Relaxed surfaces of Nb2Hf4Ba7O19 (I4/mmm)

Miller indices refer to the conventional cell with roughly a = 4.2 Å, c = 55.1 Å. A slab's termination, or an adsorbate's site, needn't be the most stable one. Unless it was free, the lattice is the bulk crystal's, which may come from another functional.

A (001) slab (7 Ba, 4 Hf, 2 Nb and 19 O atoms), relaxed in r2SCAN:
32
Lattice="4.1497 0 0 0 4.1497 0 0 0 40.7551" pbc="T T F"
O 0 0 7.924
Ba 2.075 2.075 8.018
Hf 0 0 9.956
O 2.075 0 9.99
O 0 2.075 9.99
O 0 0 12.106
Ba 2.075 2.075 12.116
Hf 0 0 14.187
O 2.075 0 14.205
O 0 2.075 14.205
O 0 0 16.3
Ba 2.075 2.075 16.286
O 2.075 0 18.347
O 0 2.075 18.347
Nb 0 0 18.352
O 0 0 20.378
Ba 2.075 2.075 20.378
Nb 0 0 22.403
O 2.075 0 22.408
O 0 2.075 22.408
O 0 0 24.455
Ba 2.075 2.075 24.469
O 2.075 0 26.55
O 0 2.075 26.55
Hf 0 0 26.568
O 0 0 28.649
Ba 2.075 2.075 28.639
Hf 0 0 30.799
O 2.075 0 30.765
O 0 2.075 30.765
Ba 2.075 2.075 32.738
O 0 0 32.831
